Relaxed structures: I4/mmm Sr2TiO4(001) on I-42d CuInS2(110)

6 cells of Sr2TiO4(001) on 2 of CuInS2(110), with [010] along [1-10]; the film is strained by +0.1% and −4.7% in the plane and +1.7% along its normal. The learned potential PET-MAD placed the film on the substrate, for up to three pairs of terminations. DFT then relaxed up to 6 Å on each side of the interface, with the rest of the substrate held and the rest of the film rigid, and the same atoms of each slab alone.

The interface (24 Cu, 24 In, 72 O, 48 S, 36 Sr and 18 Ti atoms), relaxed in r2SCAN+rVV10:
222
Lattice="4.4591 6.3681 0 -9.0945 6.3681 0 0 0 56" pbc="T T F"
S 1.046 3.769 7.451
S -1.272 10.137 7.451
S -1.075 0.843 7.575
S -3.393 7.211 7.575
In -5.427 5.997 8.183
In 1.35 5.997 8.183
Cu -0.854 2.984 8.251
Cu -3.172 9.352 8.251
Cu -4.719 3.312 9.433
Cu 2.058 3.312 9.433
S -2.435 3.916 9.52
S -4.753 10.284 9.52
In -9.027 6.399 9.6
In -2.251 6.399 9.6
S -6.765 7.344 9.74
S 0.012 7.344 9.74
S -5.639 4.064 11.425
S 1.138 4.064 11.425
In -1.183 3.179 11.535
Cu -5.688 6.367 11.535
Cu 1.089 6.367 11.535
In -3.501 9.547 11.535
S -3.504 7.072 11.66
S 3.273 7.072 11.66
S -6.908 7.072 13.371
S -0.131 7.072 13.371
Cu 0 0 13.484
In -4.547 3.184 13.484
In 2.229 3.184 13.484
Cu -2.318 6.368 13.484
S -2.231 4.072 13.597
S -4.549 10.441 13.597
S -1.072 0.888 15.315
S -3.39 7.256 15.315
Cu -1.159 3.184 15.428
In -5.706 6.368 15.428
In 1.071 6.368 15.428
Cu -3.477 9.552 15.428
S 1.028 3.888 15.541
S -1.29 10.256 15.541
S -2.36 3.888 17.259
S -4.678 10.256 17.259
In 0 0 17.371
Cu -4.547 3.184 17.371
Cu 2.23 3.184 17.371
In -2.318 6.368 17.371
S -6.778 7.256 17.484
S -0.001 7.257 17.484
S -5.619 4.072 19.202
S 1.157 4.073 19.202
In -1.159 3.184 19.315
Cu -5.706 6.368 19.315
Cu 1.071 6.368 19.315
In -3.477 9.552 19.315
S -3.519 7.072 19.428
S 3.257 7.072 19.428
S -6.908 7.072 21.146
S -0.131 7.072 21.146
Cu 0 0 21.258
In -4.547 3.184 21.258
In 2.23 3.184 21.258
Cu -2.318 6.368 21.258
S -2.231 4.072 21.371
S -4.549 10.441 21.371
S -1.072 0.888 23.089
S -3.39 7.256 23.089
Cu -1.159 3.184 23.202
In -5.706 6.368 23.202
In 1.071 6.368 23.202
Cu -3.477 9.552 23.202
S 1.028 3.888 23.315
S -1.29 10.256 23.315
S -2.348 3.863 25.024
S -4.738 10.269 24.986
In -2.298 6.336 25.113
Cu -0.057 9.496 25.114
Cu 2.154 3.241 25.24
In 4.441 6.378 25.159
S -6.807 7.3 25.226
S 0.013 7.216 25.282
S -5.593 4.067 26.91
In -3.416 9.512 26.926
Cu -5.711 6.342 26.982
In -1.169 3.195 27.102
S 1.158 4.067 27.161
Cu 0.923 6.366 27.238
S -3.526 7.053 27.153
S 3.149 7.088 27.197
Cu -8.774 6.303 28.44
Cu -1.933 6.24 28.511
S -6.737 6.941 28.922
S -4.466 10.473 28.942
S -2.305 4.096 29.108
S -0.043 7.182 29.132
In -6.683 9.358 29.087
In -0.292 9.67 29.113
O -5.501 3.872 30.98
O 2.214 3.225 31.169
Sr -0.223 2.567 31.728
Sr 1.938 5.725 31.668
Sr -6.225 6.714 31.768
O -3.565 7.232 31.831
Sr -1.013 7.786 31.847
Sr -4.039 9.903 31.788
O -4.617 12.689 31.794
O -2.726 1.939 31.872
Sr -3.209 4.636 31.872
O -0.648 5.172 31.878
O -2.866 11.481 33.429
O -5.205 8.367 33.531
Ti -4.449 12.595 33.615
O 0.931 4.064 33.697
Ti -0.598 5.159 33.714
O -4.783 5.665 33.749
Ti -3.645 7.289 33.708
O -7.754 7.822 33.69
Ti 1.642 8.336 33.697
O -2.527 8.915 33.748
O 0.061 9.421 33.69
O -5.559 10.959 33.71
O -1.727 3.572 33.814
O 0.52 6.747 33.783
O -2.129 6.232 33.907
Ti -6.677 9.412 33.939
O 3.156 7.278 33.961
Ti -1.409 10.463 33.995
Sr -0.273 2.488 35.643
Sr 2.021 5.764 35.641
Sr -3.15 4.632 35.658
Sr -6.29 6.764 35.652
Sr -0.974 7.732 35.654
Sr -4.059 9.95 35.657
O -3.752 7.359 35.783
O -6.635 9.373 35.786
O -1.471 10.507 35.817
O -4.306 12.495 35.787
O -0.547 5.13 35.852
O 1.552 8.388 35.86
O -0.205 2.504 38.149
O -3.236 4.627 38.149
O 2.025 5.688 38.149
O -6.268 6.749 38.149
O -1.007 7.811 38.149
O -4.038 9.933 38.149
Sr -0.606 5.161 38.288
Sr -3.637 7.284 38.288
Sr 1.624 8.345 38.288
Sr -6.669 9.407 38.288
Sr -1.408 10.468 38.288
Sr -4.439 12.591 38.288
Ti -0.204 2.506 40.168
O -1.721 3.566 40.168
O 0.911 4.098 40.169
Ti -3.236 4.629 40.168
O -4.752 5.689 40.168
Ti 2.025 5.69 40.168
O -2.121 6.22 40.169
O 0.509 6.75 40.168
Ti -6.267 6.752 40.168
O 3.14 7.282 40.169
O -7.784 7.811 40.168
Ti -1.006 7.813 40.168
O -5.152 8.343 40.169
O -2.523 8.873 40.168
O 0.109 9.404 40.169
Ti -4.038 9.936 40.168
O -5.554 10.995 40.168
O -2.923 11.527 40.169
Sr -0.606 5.161 42.049
Sr -3.637 7.284 42.049
Sr 1.624 8.345 42.049
Sr -6.669 9.406 42.049
Sr -1.408 10.468 42.049
Sr -4.439 12.59 42.049
O -0.205 2.506 42.189
O -3.237 4.629 42.189
O 2.025 5.69 42.189
O -6.268 6.751 42.189
O -1.007 7.813 42.189
O -4.038 9.935 42.189
O -0.609 5.157 44.541
O -3.64 7.279 44.541
O 1.621 8.341 44.541
O -6.672 9.402 44.541
O -1.411 10.464 44.541
O -4.442 12.586 44.541
Sr -0.205 2.51 44.679
Sr -3.236 4.633 44.679
Sr 2.025 5.694 44.679
Sr -6.268 6.755 44.679
Sr -1.007 7.817 44.679
Sr -4.038 9.939 44.679
O 0.896 4.081 46.549
O -2.135 6.204 46.549
O 3.126 7.265 46.549
O -5.167 8.326 46.549
O 0.094 9.388 46.549
O -2.937 11.51 46.549
Ti -2.831 1.985 46.577
O -1.725 3.56 46.576
Ti -5.862 4.107 46.577
Ti -0.601 5.169 46.577
O -4.757 5.683 46.576
Ti -8.894 6.23 46.577
O 0.504 6.744 46.576
Ti -3.633 7.292 46.577
O -7.788 7.805 46.576
O -2.527 8.867 46.576
Ti -6.664 9.414 46.577
O -5.559 10.99 46.576
Sr -0.201 2.513 48.405
Sr -3.233 4.636 48.405
Sr 2.028 5.697 48.405
Sr -6.264 6.758 48.405
Sr -1.003 7.82 48.405
Sr -4.035 9.943 48.405
O -0.609 5.155 48.546
O -3.641 7.278 48.546
O 1.62 8.339 48.546
O -6.672 9.401 48.546
O -1.411 10.462 48.546
O -4.443 12.585 48.546

The strained slab of I4/mmm Sr2TiO4(001) alone (72 O, 36 Sr and 18 Ti atoms), relaxed in r2SCAN+rVV10:
126
Lattice="4.4591 6.3681 0 -9.0945 6.3681 0 0 0 30.24" pbc="T T F"
O -0.609 5.154 6.747
O -3.639 7.278 6.746
O 1.621 8.34 6.747
O -6.671 9.401 6.746
O -1.411 10.46 6.747
O -4.442 12.584 6.747
Sr -0.205 2.508 6.892
Sr -3.234 4.632 6.891
Sr 2.023 5.69 6.892
Sr -6.268 6.754 6.893
Sr -1.007 7.815 6.892
Sr -4.04 9.937 6.89
O -1.726 3.563 8.723
O 0.904 4.09 8.742
Ti -0.605 5.162 8.723
O -4.749 5.679 8.722
O -2.126 6.215 8.742
O 0.507 6.745 8.723
Ti -3.636 7.284 8.722
O 3.13 7.268 8.741
O -7.793 7.811 8.723
O -5.167 8.324 8.74
Ti 1.624 8.345 8.721
O -2.534 8.873 8.724
Ti -6.669 9.405 8.722
O 0.096 9.388 8.743
Ti -1.407 10.468 8.719
O -5.552 10.987 8.723
O -2.925 11.525 8.742
Ti -4.439 12.59 8.72
Sr -0.207 2.504 10.623
Sr -3.238 4.628 10.624
Sr 2.024 5.69 10.623
Sr -6.269 6.75 10.623
Sr -1.008 7.813 10.623
Sr -4.039 9.936 10.624
O -0.608 5.156 10.757
O -3.64 7.279 10.756
O 1.622 8.34 10.757
O -6.67 9.401 10.756
O -1.41 10.463 10.757
O -4.442 12.585 10.757
O -0.206 2.501 13.102
O -3.238 4.624 13.102
O 2.023 5.685 13.102
O -6.269 6.747 13.102
O -1.008 7.808 13.102
O -4.04 9.931 13.102
Sr -0.607 5.159 13.241
Sr -3.639 7.281 13.241
Sr 1.622 8.343 13.241
Sr -6.67 9.404 13.241
Sr -1.409 10.465 13.241
Sr -4.441 12.588 13.241
Ti -0.206 2.504 15.122
O -1.722 3.563 15.122
O 0.909 4.095 15.122
Ti -3.237 4.626 15.122
O -4.754 5.686 15.122
Ti 2.024 5.688 15.122
O -2.122 6.218 15.122
Ti -6.269 6.749 15.122
O 0.507 6.747 15.122
O 3.139 7.279 15.122
O -7.785 7.809 15.122
Ti -1.008 7.811 15.122
O -5.154 8.34 15.122
O -2.524 8.87 15.122
O 0.107 9.402 15.122
Ti -4.039 9.933 15.122
O -5.556 10.993 15.122
O -2.924 11.524 15.122
Sr -0.607 5.158 17.002
Sr -3.639 7.281 17.002
Sr 1.622 8.342 17.002
Sr -6.67 9.404 17.002
Sr -1.409 10.465 17.002
Sr -4.44 12.588 17.002
O -0.206 2.503 17.142
O -3.238 4.626 17.142
O 2.023 5.688 17.142
O -6.269 6.749 17.142
O -1.008 7.81 17.142
O -4.04 9.933 17.142
O -0.61 5.154 19.495
O -3.642 7.277 19.495
O 1.619 8.338 19.495
O -6.673 9.4 19.495
O -1.412 10.461 19.495
O -4.444 12.584 19.495
Sr -0.206 2.507 19.632
Sr -3.237 4.63 19.632
Sr 2.024 5.691 19.632
Sr -6.269 6.753 19.632
Sr -1.008 7.814 19.632
Sr -4.039 9.937 19.632
O -1.726 3.557 21.529
O 0.895 4.078 21.502
Ti -0.603 5.166 21.53
O -4.758 5.68 21.529
O -2.137 6.201 21.502
O 0.503 6.742 21.529
Ti -3.634 7.289 21.53
O 3.124 7.262 21.502
O -7.789 7.803 21.529
O -5.168 8.324 21.502
Ti 1.627 8.35 21.53
O -2.528 8.864 21.529
Ti -6.666 9.412 21.53
O 0.093 9.385 21.502
Ti -1.405 10.473 21.53
O -5.56 10.987 21.529
O -2.939 11.508 21.502
Ti -4.436 12.596 21.53
Sr -0.203 2.51 23.358
Sr -3.234 4.633 23.358
Sr 2.027 5.695 23.358
Sr -6.266 6.756 23.358
Sr -1.005 7.817 23.358
Sr -4.036 9.94 23.358
O -0.611 5.153 23.499
O -3.642 7.276 23.499
O 1.619 8.337 23.499
O -6.674 9.398 23.499
O -1.413 10.46 23.499
O -4.444 12.582 23.499
